Relaxed surfaces of K6MnSe4 (P63mc)

Miller indices refer to the conventional cell with roughly a = 10.3 Å, c = 7.9 Å. A slab's termination, or an adsorbate's site, needn't be the most stable one. Unless it was free, the lattice is the bulk crystal's, which may come from another functional.

A (10-10) slab (24 K, 4 Mn and 16 Se atoms), relaxed in r2SCAN+rVV10:
44
Lattice="7.8348 0 0 0 10.2075 0 0 0 32.2912" pbc="T T F"
K 1.087 0 8.014
K 4.028 2.756 8.644
K 4.028 7.451 8.644
Se 7.029 2.152 9.118
Se 7.029 8.055 9.118
K 0.049 5.104 9.813
Se 3.576 0 10.222
Mn 6.18 0 10.23
Se 3.171 5.104 10.697
K 1.384 2.169 11.538
K 1.384 8.038 11.538
K 5.379 2.991 11.998
K 5.379 7.216 11.998
Se 6.986 0 12.713
Mn 2.373 5.104 13.173
Se 7.642 5.104 13.2
K 3.881 0 13.517
Se 3.142 2.991 14.418
Se 3.142 7.216 14.418
K 0.008 2.241 14.859
K 0.008 7.967 14.859
K 5.36 5.104 15.691
K 1.443 5.104 16.6
K 3.926 2.241 17.432
K 3.926 7.967 17.432
Se 7.059 2.991 17.873
Se 7.059 7.216 17.873
K 7.798 0 18.774
Se 3.725 5.104 19.092
Mn 6.29 5.104 19.118
Se 3.069 0 19.579
K 1.462 2.991 20.293
K 1.462 7.216 20.293
K 5.301 2.169 20.753
K 5.301 8.038 20.753
Se 7.089 5.104 21.594
Mn 2.263 0 22.061
Se 7.494 0 22.069
K 3.967 5.104 22.478
Se 3.112 2.152 23.173
Se 3.112 8.055 23.173
K 0.11 2.756 23.647
K 0.11 7.451 23.647
K 5.005 0 24.277

A (10-11) slab (48 K, 8 Mn and 32 Se atoms), relaxed in r2SCAN+rVV10 with the first 26 atoms held:
88
Lattice="12.8676 0 0 4.7704 18.7405 0 0 0 27.2337" pbc="T T F"
K 8.227 9.114 11.636
K 17.046 18.484 11.636
Se 12.651 5.466 12.896
Se 8.602 14.836 12.896
Se 1.811 0.782 13.643
K 4.887 2.111 13.59
Se 10.63 10.153 13.643
K 13.706 11.482 13.59
K 8.102 0.396 13.704
K 11.32 2.559 13.748
K 5.841 5.628 13.704
K 9.622 6.49 13.748
K 4.053 9.766 13.704
K 7.272 11.929 13.748
K 14.66 14.999 13.704
K 5.573 15.86 13.748
Se 6.902 8.542 14.534
Se 15.721 17.912 14.534
Se 8.245 3.562 14.621
Se 4.196 12.933 14.621
K 1.668 3.825 14.91
K 12.748 7.963 14.91
K 10.487 13.196 14.91
K 8.699 17.334 14.91
Mn 0.245 0.106 15.568
Mn 9.064 9.476 15.568
Se 6.216 2.686 7.516
Se 15.035 12.056 7.516
K 3.261 4.158 7.786
K 14.082 8.894 7.786
K 12.08 13.528 7.786
K 10.033 18.264 7.786
K 12.743 2.663 7.902
K 10.673 7.454 7.903
K 8.694 12.033 7.902
K 6.624 16.824 7.903
Se 2.638 1.139 8.736
Se 13.236 5.718 8.704
Se 11.457 10.51 8.736
Se 9.187 15.089 8.704
K 8.597 1.189 8.878
K 6.759 5.445 8.878
K 4.549 10.559 8.878
K 15.578 14.815 8.878
Mn 4.953 2.14 9.661
Mn 13.772 11.51 9.661
Se 11.015 2.459 10.456
Se 9.34 6.336 10.456
Se 6.966 11.829 10.456
Se 5.291 15.706 10.456
Mn 11.518 4.977 10.62
Mn 7.47 14.347 10.62
Se 6.284 0.387 10.953
Se 4.589 4.31 10.953
Se 15.103 9.758 10.953
Se 13.408 13.68 10.953
K 1.512 2.98 11.209
K 2.302 6.554 11.197
K 12.025 8.429 11.209
K 10.331 12.35 11.209
K 11.121 15.925 11.197
K 7.977 17.799 11.209
K 8.012 3.462 11.44
K 3.964 12.832 11.44
Se 6.209 0.315 16.221
Se 4.484 4.306 16.221
Se 15.028 9.685 16.221
Se 13.303 13.676 16.221
Mn 6.628 2.864 16.629
Mn 15.447 12.234 16.629
K 9.486 1.242 16.885
K 7.406 6.057 16.886
K 5.437 10.612 16.885
K 16.225 15.427 16.886
Se 12.684 2.186 16.991
Se 10.285 7.739 16.992
Se 8.635 11.556 16.991
Se 6.236 17.11 16.992
K 3.254 1.406 17.191
K 12.073 10.776 17.191
K 3.24 6.96 17.445
K 12.059 16.33 17.445
K 10.629 4.593 17.634
K 6.58 13.963 17.634
Se 7.883 3.405 18.669
Se 3.834 12.776 18.669
K 0.12 0.053 19.223
K 8.939 9.423 19.223

A (0001) slab (48 K, 8 Mn and 32 Se atoms), relaxed in r2SCAN+rVV10 with the first 38 atoms held:
88
Lattice="10.2075 0 0 0 17.6799 0 0 0 31.2295" pbc="T T F"
Mn 5.104 2.947 12.614
Mn 0 11.787 12.614
Se 2.983 1.722 13.403
Se 7.224 1.722 13.403
Se 5.104 5.395 13.403
Se 2.121 10.562 13.403
Se 8.087 10.562 13.403
Se 0 14.235 13.403
Se 0 5.893 13.959
Se 5.104 14.733 13.959
K 0 2.602 14.193
K 2.85 7.539 14.193
K 7.358 7.539 14.193
K 5.104 11.442 14.193
K 2.254 16.379 14.193
K 7.954 16.379 14.193
K 5.104 0.474 15.615
K 2.963 4.183 15.615
K 7.245 4.183 15.615
K 0 9.314 15.615
K 2.141 13.023 15.615
K 8.066 13.023 15.615
Mn 0 5.893 16.532
Mn 5.104 14.733 16.532
Se 0 3.445 17.32
Se 2.121 7.118 17.32
Se 8.087 7.118 17.32
Se 5.104 12.285 17.32
Se 2.983 15.958 17.32
Se 7.224 15.958 17.32
Se 5.104 2.947 17.877
Se 0 11.787 17.877
K 2.254 1.301 18.111
K 7.954 1.301 18.111
K 5.104 6.237 18.111
K 2.85 10.141 18.111
K 7.358 10.141 18.111
K 0 15.077 18.111
K 5.124 0.243 7.963
K 7.472 4.21 7.991
K 0.023 9.197 7.97
Mn 0.062 5.881 9.322
Se 8.089 7.083 9.322
Mn 5.085 14.674 9.274
K 0.014 14.718 9.392
Se 7.186 16.002 9.417
Se 3.022 16.067 9.462
Se 10.136 3.459 9.585
Se 2.071 7.222 9.569
Se 5.098 12.317 9.783
Se 5.292 2.874 10.014
K 5.015 6.168 10.146
Se 10.174 11.592 10.083
K 2.31 1.424 10.179
K 7.293 10.179 10.236
K 2.869 10.247 10.271
K 8.162 1.128 10.431
K 7.44 13.519 11.633
K 2.206 4.638 11.731
K 2.777 13.547 11.661
K 7.97 4.634 11.776
K 10.176 8.496 11.774
K 5.108 17.252 11.752
K 2.886 13.525 19.441
K 7.311 13.557 19.443
K 2.194 4.627 19.47
K 5.114 17.268 19.521
K 8.116 4.67 19.625
K 0.002 8.219 19.634
Mn 5.147 2.962 20.477
Mn 10.182 11.721 20.451
K 5.141 11.262 20.908
Se 7.202 1.648 21.16
Se 2.946 1.732 21.206
Se 8.127 10.406 21.236
Se 2.124 10.569 21.174
Se 5.179 5.463 21.25
Se 10.18 14.22 21.411
K 10.071 2.61 21.877
Se 0.322 5.724 21.921
K 2.834 7.608 21.888
K 2.517 16.408 21.902
Se 5.098 14.341 21.95
K 7.654 16.401 22.023
K 7.757 7.239 22.323
K 7.81 12.838 23.146
K 3.036 4.164 23.168
K 2.387 12.908 23.161

A (31-40) slab (72 K, 12 Mn and 48 Se atoms), relaxed in r2SCAN+rVV10:
132
Lattice="7.8348 0 0 0 36.8037 0 0 0 34.2531" pbc="T T F"
K 5.02 1.842 8.028
K 0.132 35.847 7.966
Se 3.136 36.279 8.625
K 4.049 33.247 8.732
K 0.131 4.424 9.277
Se 7.056 33.239 9.515
Se 3.136 3.705 9.589
Mn 2.28 1.356 10.178
Se 7.517 1.379 10.172
K 1.108 30.928 10.305
K 0.119 9.006 10.382
K 5.01 11.843 10.42
K 3.97 6.436 10.958
Se 3.123 9.482 10.983
K 5.324 35.811 10.985
K 1.409 34.917 11.248
K 0.12 14.386 11.694
Se 7.099 6.233 11.824
Mn 6.196 32.503 11.837
Se 3.601 32.482 11.853
K 5.312 3.186 11.959
Se 3.123 13.68 12.006
Se 3.061 0.808 12.61
K 1.468 3.864 12.594
Mn 2.273 11.318 12.568
Se 7.503 11.324 12.56
Se 7.049 30.206 12.62
K 4.041 29.415 12.743
K 0.135 18.971 12.828
K 5.01 21.816 12.886
K 5.313 8.897 13.329
K 7.783 0.607 13.399
K 3.979 16.4 13.383
Se 3.136 19.448 13.451
K 1.473 7.984 13.583
Se 6.977 34.29 13.577
K 3.867 34.896 14.147
Mn 6.299 5.657 14.232
Se 7.111 16.194 14.249
K 0.082 24.36 14.16
Se 3.733 5.647 14.254
K 1.396 31.952 14.333
K 5.311 13.124 14.357
Se 3.099 23.646 14.465
Se 7.067 3.313 14.957
Se 3.079 10.726 14.978
K 1.473 13.814 14.993
Mn 2.276 21.276 15.036
Se 7.511 21.266 15.022
K 3.937 2.475 15.21
K 5.379 31.741 15.216
K 0.039 28.724 15.275
K 7.809 10.538 15.762
K 5.322 18.841 15.785
Se 7.068 7.417 15.938
Se 3.165 29.391 15.856
K 1.48 17.936 16.031
K 3.907 26.277 16.008
K 3.934 8.041 16.54
Mn 6.307 15.592 16.646
K 1.455 5.06 16.681
Se 3.743 15.591 16.657
K 7.832 34.315 16.666
K 5.316 23.024 16.802
Se 7.008 26.025 16.793
Se 3.135 33.482 16.924
Se 7.053 13.231 17.329
Se 3.09 20.687 17.46
K 1.398 23.688 17.452
K 5.372 4.848 17.572
K 3.915 12.397 17.587
Mn 2.389 31.12 17.607
Se 7.66 31.121 17.596
K 0.016 1.868 17.713
K 7.825 20.435 18.245
K 5.397 28.776 18.221
Se 3.151 2.492 18.315
Se 7.083 17.321 18.397
K 1.405 27.871 18.468
K 3.892 36.175 18.492
K 0.02 7.433 19.043
K 1.461 14.971 19.037
K 3.957 17.988 18.978
Se 3.594 25.446 19.231
Mn 6.193 25.436 19.217
Se 3.15 6.596 19.297
K 5.39 32.898 19.26
Se 6.997 35.986 19.275
Se 7.016 23.067 19.788
K 5.314 14.76 19.921
K 1.394 33.588 19.896
Mn 2.382 4.252 20.021
Se 7.651 4.262 19.999
Se 3.194 30.518 20.004
K 7.784 11.816 20.106
K 4 22.353 20.093
K 5.391 1.924 20.67
Se 3.059 12.423 20.676
Se 7.054 27.265 20.802
K 1.396 1.012 20.924
K 3.866 9.302 20.854
K 0.062 30.312 20.87
K 1.093 24.897 21.367
K 4.053 27.741 21.425
K 0.124 17.297 21.51
Se 6.979 9.101 21.644
Se 3.132 16.506 21.633
K 5.386 6.045 21.66
Se 3.586 35.388 21.693
Mn 6.19 35.394 21.685
Se 7.04 33.032 22.247
K 1.395 6.723 22.294
Se 3.182 3.676 22.429
Mn 2.279 14.21 22.416
Se 7.519 14.23 22.4
K 4.037 32.326 22.559
K 5.326 11.796 23.006
Se 7.041 0.427 23.27
K 0.053 3.473 23.295
K 1.407 10.902 23.268
K 1.092 34.869 23.833
K 4.036 0.903 23.871
K 5.025 15.785 23.949
Se 3.6 8.53 24.081
Mn 6.198 8.553 24.075
Se 7.053 6.204 24.665
Se 3.139 13.474 24.739
K 4.049 5.484 24.976
K 0.132 13.466 25.521
Se 7.054 10.434 25.629
K 1.103 8.066 26.225
K 4.05 10.865 26.287

A (10-11) slab (48 K, 8 Mn and 32 Se atoms), relaxed in r2SCAN+rVV10 with the first 28 atoms held:
88
Lattice="12.8676 0 0 4.7704 18.7405 0 0 0 26.9388" pbc="T T F"
Mn 5.015 2.167 11.713
Mn 13.834 11.537 11.713
Se 10.969 2.429 12.468
Se 9.287 6.323 12.468
Se 6.92 11.8 12.468
Se 5.238 15.693 12.468
Mn 11.449 4.947 12.69
Mn 7.4 14.317 12.69
Se 6.217 0.376 13.115
K 1.49 2.976 13.138
Se 4.535 4.27 13.115
K 2.266 6.539 13.123
K 12.007 8.415 13.138
Se 15.036 9.747 13.115
K 10.309 12.346 13.138
Se 13.354 13.64 13.115
K 11.085 15.909 13.123
K 7.958 17.786 13.138
K 7.923 3.424 13.295
K 3.875 12.794 13.295
K 8.227 9.114 13.643
K 17.046 18.484 13.643
Se 12.651 5.466 14.904
Se 8.602 14.836 14.904
K 4.887 2.111 15.598
K 13.706 11.482 15.598
Se 1.811 0.782 15.651
Se 10.63 10.153 15.651
K 5.837 5.017 7.557
K 14.656 14.388 7.557
Se 4.526 7.361 9.06
Se 13.345 16.732 9.06
K 14.5 8.778 9.67
K 10.452 18.148 9.67
K 12.903 2.433 9.931
Se 6.66 2.983 9.861
K 8.855 11.803 9.931
Se 15.479 12.354 9.861
K 10.665 7.735 9.957
K 6.616 17.106 9.957
K 9.617 4.152 10.069
K 3.195 4.586 10.054
K 5.568 13.522 10.069
K 12.014 13.957 10.054
Se 2.879 1.254 10.579
Se 12.911 5.58 10.625
Se 11.698 10.624 10.579
Se 8.863 14.95 10.625
K 8.671 0.552 10.982
K 4.622 9.923 10.982
K 6.34 6.04 11.27
K 15.159 15.41 11.27
K 8.07 0.356 15.762
K 11.369 2.554 15.842
K 5.765 5.624 15.795
K 9.651 6.523 15.841
K 4.022 9.726 15.762
K 7.32 11.924 15.842
K 14.584 14.994 15.795
K 5.602 15.893 15.841
Se 6.874 8.52 16.454
Se 15.693 17.891 16.454
Se 8.357 3.611 16.833
Se 4.308 12.982 16.833
K 1.683 3.845 17.104
K 12.773 7.957 17.097
K 10.502 13.215 17.104
K 8.724 17.327 17.097
Mn 0.224 0.092 17.596
Mn 9.043 9.462 17.596
Mn 6.474 2.788 18.272
Mn 15.293 12.159 18.272
Se 6.241 0.386 18.395
Se 4.56 4.258 18.421
Se 15.06 9.756 18.395
Se 13.379 13.628 18.421
K 9.562 0.833 18.928
Se 12.542 2.151 18.924
K 7.171 6.38 18.935
Se 10.169 7.653 18.925
K 5.514 10.204 18.928
Se 8.493 11.521 18.924
K 15.99 15.751 18.935
Se 6.121 17.023 18.925
K 10.774 4.651 19.322
K 6.726 14.021 19.322
K 2.977 1.279 19.527
K 11.796 10.649 19.527

A (10-12) slab (48 K, 8 Mn and 32 Se atoms), relaxed in r2SCAN+rVV10 with the first 28 atoms held:
88
Lattice="10.2075 0 0 0 19.3381 0 0 0 29.3334" pbc="T T F"
Se 5.104 5.256 12.297
K 5.104 19.199 12.326
Se 0 5.486 13.008
Se 2.983 16.5 12.995
Se 7.224 16.5 12.995
K 0 15.375 13.361
K 2.963 3.252 13.828
K 7.245 3.252 13.828
K 2.85 6.895 13.889
K 7.358 6.895 13.889
K 2.963 13.354 14.021
K 7.245 13.354 14.021
Mn 0 11.419 14.166
Se 2.121 9.98 14.39
Se 8.087 9.98 14.39
K 2.254 18.944 14.943
K 7.954 18.944 14.943
Se 0 1.886 15.088
Se 5.104 1.205 15.395
Mn 0 4.444 15.36
K 5.104 10.464 15.47
K 5.104 16.745 15.523
K 0 7.943 15.907
Se 0 13.338 15.878
Se 2.121 5.244 16.576
Se 8.087 5.244 16.576
Se 5.104 13.568 16.589
K 5.104 4.119 16.943
K 2.296 3.016 7.73
K 7.911 3.016 7.73
K 5.104 14.318 8.163
Se 5.104 4.179 8.254
Se 0 4.941 8.341
K 5.104 0.686 8.615
K 5.104 7.357 8.6
Mn 0 7.349 8.684
K 0 10.942 8.752
Se 0 16.168 8.864
Se 2.084 8.548 9.323
Se 8.123 8.548 9.323
Se 5.104 17 9.544
K 2.113 18.073 10.203
K 8.094 18.073 10.203
K 2.403 5.396 10.43
K 7.805 5.396 10.43
K 2.111 14.558 10.421
K 8.096 14.558 10.421
Mn 5.104 3.306 10.63
Se 2.973 1.856 10.794
Se 7.235 1.856 10.794
Se 5.104 13.211 11.251
K 2.959 10.773 11.395
K 7.248 10.773 11.395
K 0 2.568 11.648
Se 0 12.364 11.776
Mn 5.104 15.777 11.758
K 0 8.705 11.98
K 2.17 11.387 17.415
K 8.038 11.387 17.415
K 2.278 14.941 17.506
K 7.93 14.941 17.506
K 2.215 2.191 17.574
K 7.992 2.191 17.574
Mn 5.104 0.184 17.77
Se 3.033 18.043 17.998
Se 7.174 18.043 17.998
K 0 18.843 18.058
K 2.839 7.745 18.413
K 7.368 7.745 18.413
Se 5.104 9.949 18.595
Mn 5.104 12.484 18.964
K 0 5.184 19.079
Se 0 9.566 19.106
Se 5.104 2.038 19.649
K 5.104 15.741 19.631
Se 2.996 13.263 20.127
Se 7.212 13.263 20.127
Se 0 1.989 20.176
K 0 12.62 20.522
K 2.658 0.164 20.753
K 7.549 0.164 20.753
Mn 0 7.871 20.965
K 2.993 10.1 21.069
K 7.214 10.1 21.069
K 2.691 3.899 21.235
K 7.517 3.899 21.235
Se 2.18 6.909 21.378
Se 8.027 6.909 21.378

A (11-21) slab (72 K, 12 Mn and 48 Se atoms), relaxed in r2SCAN+rVV10 with the first 48 atoms held:
132
Lattice="17.6799 0 0 0 18.701 0 0 0 28.2073" pbc="T T F"
Se 12.285 5.399 11.874
Se 3.445 14.749 11.874
K 7.539 1.549 12.056
K 16.379 10.899 12.056
Se 10.562 0.488 12.236
Se 2.947 5.865 12.178
Se 1.722 9.839 12.236
Se 11.787 15.216 12.178
K 6.237 6.061 12.306
K 15.077 15.412 12.306
K 16.379 1.224 12.556
K 7.539 10.574 12.556
K 4.183 2.801 12.738
K 13.023 12.152 12.738
K 17.206 7.252 13.082
K 8.366 16.603 13.082
K 13.023 2.353 13.426
K 4.183 11.703 13.426
Mn 2.947 8.021 13.582
Mn 11.787 17.371 13.582
Se 15.958 4.241 13.651
Se 7.118 13.592 13.651
Se 5.395 8.681 14.013
Se 14.235 18.032 14.013
K 10.141 4.831 14.195
K 1.301 14.182 14.195
Se 14.733 9.148 14.317
Se 5.893 18.498 14.317
Se 7.118 3.77 14.374
K 11.442 9.344 14.444
Se 15.958 13.121 14.374
K 2.602 18.694 14.444
K 1.301 4.506 14.694
K 10.141 13.856 14.694
K 13.497 6.084 14.876
K 4.657 15.434 14.876
K 9.314 1.184 15.22
K 0.474 10.535 15.22
K 4.657 5.635 15.564
K 13.497 14.986 15.564
Mn 5.893 1.953 15.721
Mn 14.733 11.303 15.721
Se 1.722 7.524 15.789
Se 10.562 16.874 15.789
Se 3.445 2.613 16.151
Se 12.285 11.963 16.151
K 7.539 8.114 16.333
K 16.379 17.464 16.333
K 16.479 4.252 7.83
K 7.639 13.603 7.83
K 14.808 9.035 7.916
K 5.968 18.385 7.916
Se 1.68 3.282 8.09
Se 10.52 12.633 8.09
K 7.354 4.257 8.161
Se 11.784 8.491 8.205
K 16.194 13.607 8.161
Se 2.944 17.841 8.205
K 17.52 0.424 8.441
K 8.68 9.775 8.441
K 13.056 5.695 8.728
K 4.216 15.045 8.728
K 4.089 4.992 9.213
K 12.928 14.343 9.213
Mn 2.977 1.465 9.27
Mn 11.817 10.816 9.27
Se 6.949 7.021 9.35
Se 15.789 16.371 9.35
Se 5.502 2.179 9.706
Se 14.342 11.529 9.706
Se 14.649 2.642 9.944
Se 5.809 11.993 9.944
Se 15.914 6.596 9.983
K 1.247 7.508 10.012
Se 7.074 15.947 9.983
K 10.087 16.859 10.012
K 11.489 2.789 10.328
K 2.649 12.139 10.328
K 9.952 7.347 10.594
K 1.112 16.698 10.594
K 4.816 8.926 10.728
K 13.656 18.276 10.728
K 0.474 3.884 11.003
K 9.314 13.235 11.003
K 13.446 8.467 11.304
K 4.606 17.817 11.304
Mn 14.758 4.736 11.46
Mn 5.919 14.086 11.46
Se 1.742 0.994 11.559
Se 10.582 10.345 11.559
Se 11.771 3.227 16.257
Se 2.931 12.577 16.257
K 15.057 3.21 16.647
K 6.217 12.561 16.647
Se 10.568 7.275 16.686
Se 1.728 16.626 16.686
K 12.743 0.278 16.906
K 3.903 9.629 16.906
K 16.488 7.718 16.963
K 7.648 17.068 16.963
K 8.58 4.353 17.397
K 17.42 13.704 17.397
K 13.362 8.739 17.695
K 4.522 18.089 17.695
K 1.3 1.073 17.93
Se 7.155 1.404 17.854
Mn 11.861 5.267 17.909
K 10.14 10.423 17.93
Se 15.995 10.754 17.854
Mn 3.021 14.617 17.909
Se 14.322 5.805 18.163
Se 5.482 15.156 18.163
Se 5.861 6.366 18.513
Se 14.701 15.716 18.513
Se 16.028 0.927 18.739
Se 7.188 10.278 18.739
K 2.587 6.676 18.857
K 11.426 16.027 18.857
K 5.11 3.383 19.012
K 13.95 12.733 19.012
Mn 5.563 8.616 19.535
Mn 14.403 17.966 19.535
K 8.857 7.194 19.787
K 0.017 16.544 19.787
K 9.67 1.72 19.878
K 0.83 11.071 19.878
Se 10.62 4.69 19.979
Se 1.78 14.04 19.979
K 13.491 3.101 20.115
K 4.651 12.452 20.115
Se 3.388 9.339 20.217
Se 12.228 18.689 20.217

A (21-30) slab (48 K, 8 Mn and 32 Se atoms), relaxed in r2SCAN+rVV10:
88
Lattice="7.8348 0 0 0 27.0065 0 0 0 31.6725" pbc="T T F"
K 0.136 0.207 7.821
K 5.024 24.425 8.14
K 4.053 2.866 8.345
Se 3.142 26.84 8.514
Se 7.061 2.95 9.125
K 0.137 21.964 9.633
K 1.111 5.326 9.7
Se 3.143 22.711 9.869
Mn 2.286 25.108 10.232
Se 7.523 25.084 10.229
K 5.332 0.519 10.82
K 1.416 1.437 11
K 0.138 17.497 11.174
Se 3.607 3.922 11.382
Mn 6.201 3.899 11.369
K 5.014 14.674 11.482
K 3.982 20.113 11.494
Se 3.14 17.082 11.837
Se 7.054 6.259 11.942
K 4.045 7.059 11.994
K 5.319 23.45 12.178
Se 7.117 20.391 12.343
Se 3.067 25.886 12.598
K 1.477 22.832 12.869
K 0.087 12.247 12.969
Se 3.103 12.987 13.211
Se 6.982 2.278 13.263
K 7.791 26.16 13.37
Mn 2.28 15.398 13.576
Se 7.516 15.406 13.563
K 1.402 4.679 13.803
K 3.872 1.727 13.883
K 5.324 17.89 14.11
K 1.483 18.812 14.275
K 0.041 7.983 14.455
K 5.384 4.97 14.667
Se 3.748 21.201 14.687
Mn 6.312 21.199 14.679
K 3.91 10.492 14.971
Se 3.169 7.373 15.093
Se 7.058 23.61 15.154
K 3.923 24.464 15.335
K 5.319 13.805 15.484
Se 7.012 10.811 15.733
Se 3.095 16.196 15.94
K 1.401 13.201 16.188
K 0.005 2.542 16.338
Se 3.141 3.396 16.519
Se 7.087 19.634 16.579
K 7.827 16.514 16.702
Mn 2.395 5.808 16.993
Se 7.665 5.805 16.985
K 1.467 22.036 17.005
K 3.958 19.024 17.218
K 5.4 8.195 17.398
K 1.407 9.117 17.563
K 7.789 25.279 17.789
K 5.32 22.327 17.869
Se 3.599 11.6 18.11
Mn 6.198 11.609 18.096
K 3.874 0.847 18.303
Se 3.065 24.728 18.41
Se 7.021 14.02 18.461
K 4.004 14.759 18.704
K 5.395 4.174 18.803
Se 6.984 1.12 19.074
Se 3.2 6.615 19.33
K 1.401 3.556 19.494
K 0.128 19.947 19.678
Se 3.137 20.747 19.73
Se 7.057 9.924 19.835
K 0.064 6.893 20.179
K 1.097 12.332 20.191
Mn 2.284 23.107 20.303
Se 7.524 23.084 20.29
K 4.056 9.51 20.499
K 5.334 25.569 20.673
K 1.415 26.487 20.852
Se 3.605 1.923 21.443
Mn 6.203 1.899 21.441
Se 7.06 4.296 21.803
K 4.054 5.043 22.04
K 5.028 21.681 21.972
Se 3.144 24.057 22.547
Se 7.059 0.166 23.159
K 0.136 24.141 23.328
K 1.107 2.582 23.532
K 4.053 26.8 23.852

A (11-20) slab (48 K, 8 Mn and 32 Se atoms), relaxed in r2SCAN+rVV10:
88
Lattice="7.8348 0 0 0 17.6799 0 0 0 36.5711" pbc="T T F"
K 0.122 1.354 7.831
K 4.039 16.326 7.831
Se 3.129 1.589 8.581
Se 7.047 16.091 8.581
K 5.011 4.032 8.684
K 1.094 13.648 8.684
Mn 2.27 2.954 10.601
Se 7.509 2.975 10.603
K 0.113 6.166 10.598
K 4.03 11.514 10.598
Se 3.592 14.705 10.603
Mn 6.187 14.726 10.601
K 5.318 0.466 10.713
Se 3.122 5.38 10.707
Se 7.04 12.3 10.707
K 1.4 17.214 10.713
Se 3.05 1.731 12.775
K 5.303 4.182 12.827
K 3.953 7.556 12.846
K 0.036 10.123 12.846
K 1.386 13.498 12.827
Se 6.968 15.949 12.775
K 7.773 1.308 13.484
K 3.856 16.372 13.484
K 1.446 4.643 13.632
Se 7.076 7.092 13.57
Se 3.159 10.588 13.57
K 5.363 13.037 13.632
K 3.917 2.587 15.749
Se 3.712 5.899 15.727
Mn 6.282 5.895 15.718
K 1.448 8.367 15.703
K 5.366 9.313 15.703
Mn 2.365 11.785 15.718
Se 7.63 11.781 15.727
K 0 15.093 15.749
Se 7.048 3.44 15.755
Se 3.131 14.239 15.755
Se 7.075 7.123 17.83
Se 3.157 10.556 17.83
K 1.445 4.659 17.881
K 5.362 13.021 17.881
K 0.033 1.298 17.999
K 3.95 16.382 17.999
K 3.95 7.542 18.572
K 0.033 10.138 18.572
Se 3.157 1.717 18.741
K 5.363 4.181 18.69
K 1.445 13.499 18.69
Se 7.075 15.963 18.741
Se 7.63 2.941 20.844
Se 3.131 5.4 20.816
K 0 6.253 20.822
K 3.917 11.427 20.822
Se 7.048 12.28 20.816
Se 3.713 14.739 20.844
K 5.366 0.473 20.868
Mn 2.365 2.945 20.853
Mn 6.283 14.735 20.853
K 1.449 17.207 20.868
K 5.364 4.197 22.939
K 1.446 13.483 22.939
Se 3.159 1.748 23.001
Se 7.077 15.931 23.001
K 3.857 7.532 23.087
K 7.774 10.147 23.087
K 0.036 1.283 23.725
K 1.387 4.658 23.744
K 5.304 13.022 23.744
K 3.953 16.396 23.725
Se 6.968 7.109 23.796
Se 3.051 10.571 23.796
Se 7.041 3.46 25.865
K 1.401 8.374 25.858
K 5.318 9.306 25.858
Se 3.123 14.22 25.865
K 4.031 2.674 25.973
Se 3.593 5.865 25.968
Mn 6.188 5.886 25.97
Mn 2.271 11.794 25.97
Se 7.51 11.815 25.968
K 0.113 15.006 25.973
K 1.095 4.808 27.887
K 5.012 12.872 27.887
Se 7.048 7.251 27.99
Se 3.13 10.429 27.99
K 4.04 7.487 28.74
K 0.123 10.193 28.74

A (11-22) slab (48 K, 8 Mn and 32 Se atoms), relaxed in r2SCAN+rVV10 with the first 32 atoms held:
88
Lattice="12.8676 0 0 0 17.6799 0 0 0 27.9901" pbc="T T F"
K 3.188 0.474 12.015
K 9.622 8.366 12.015
Se 6.902 10.562 12.076
Se 0.468 15.958 12.076
K 12.275 1.301 12.26
K 5.841 7.539 12.26
K 12.748 10.141 12.623
K 6.314 16.379 12.623
Mn 9.064 11.787 12.742
Mn 2.63 14.733 12.742
K 4.887 4.183 13.319
K 11.32 4.657 13.319
Se 2.15 12.285 13.368
Se 8.584 14.235 13.368
Se 1.811 2.947 13.809
Se 8.245 5.893 13.809
K 5.538 13.023 13.819
K 11.972 13.497 13.819
K 8.102 2.602 13.995
K 1.668 6.237 13.995
Se 10.266 10.562 14.659
Se 3.832 15.958 14.659
K 7.237 9.314 15.123
K 0.803 17.206 15.123
Se 10.95 1.722 15.184
Se 4.516 7.118 15.184
K 3.456 10.141 15.367
K 9.89 16.379 15.367
K 3.929 1.301 15.73
K 10.363 7.539 15.73
Mn 0.245 2.947 15.85
Mn 6.678 5.893 15.85
K 6.382 6.392 7.7
K 11.942 9.369 8.835
Se 2.008 10.357 8.825
Se 8.369 16.04 8.829
K 5.479 17.106 8.814
Se 2.911 1.6 8.975
Se 9.135 7.235 8.98
K 1.708 16.394 9.138
K 8.888 1.287 9.237
K 8.253 10.31 9.191
K 2.321 7.448 9.442
Mn 10.965 5.883 9.945
Mn 4.675 2.906 9.951
Se 4.65 5.376 10.145
K 0.879 12.889 10.243
Se 10.893 3.486 10.327
K 7.212 13.63 10.305
K 1.305 3.997 10.455
Se 4.132 14.791 10.731
K 7.861 4.647 10.809
K 4.04 11.494 10.799
Se 10.635 11.718 10.759
K 10.469 15.006 10.781
Se 6.297 1.778 11.439
Se 12.634 7.038 11.382
K 8.782 12.905 16.294
K 2.347 13.574 16.287
Se 6.189 3.432 16.511
Se 12.681 5.415 16.475
K 3.139 4.663 16.907
K 9.577 4.305 16.986
K 12.096 11.415 17.126
Se 12.359 14.812 17.084
K 5.646 15.045 17.123
Se 5.952 11.665 17.17
Se 7.857 7.241 17.654
Se 1.441 1.674 17.801
Se 8.502 15.912 18.216
K 11.146 0.686 18.333
K 4.767 8.099 18.316
Se 2.075 10.508 18.251
K 7.573 1.275 18.491
Mn 10.468 14.527 18.641
Mn 4.013 11.943 18.66
K 1.119 7.467 18.755
K 1.736 16.403 18.828
K 8.291 9.977 18.975
K 12.645 4.051 19.525
K 6.937 4.971 19.668
Se 10.244 12.355 19.689
Se 3.753 14.139 19.671
Se 9.649 3.04 19.871
Se 3.398 5.681 19.92
K 3.523 2.691 20.035
K 7.15 13.703 20.139
K 0.72 12.689 20.215
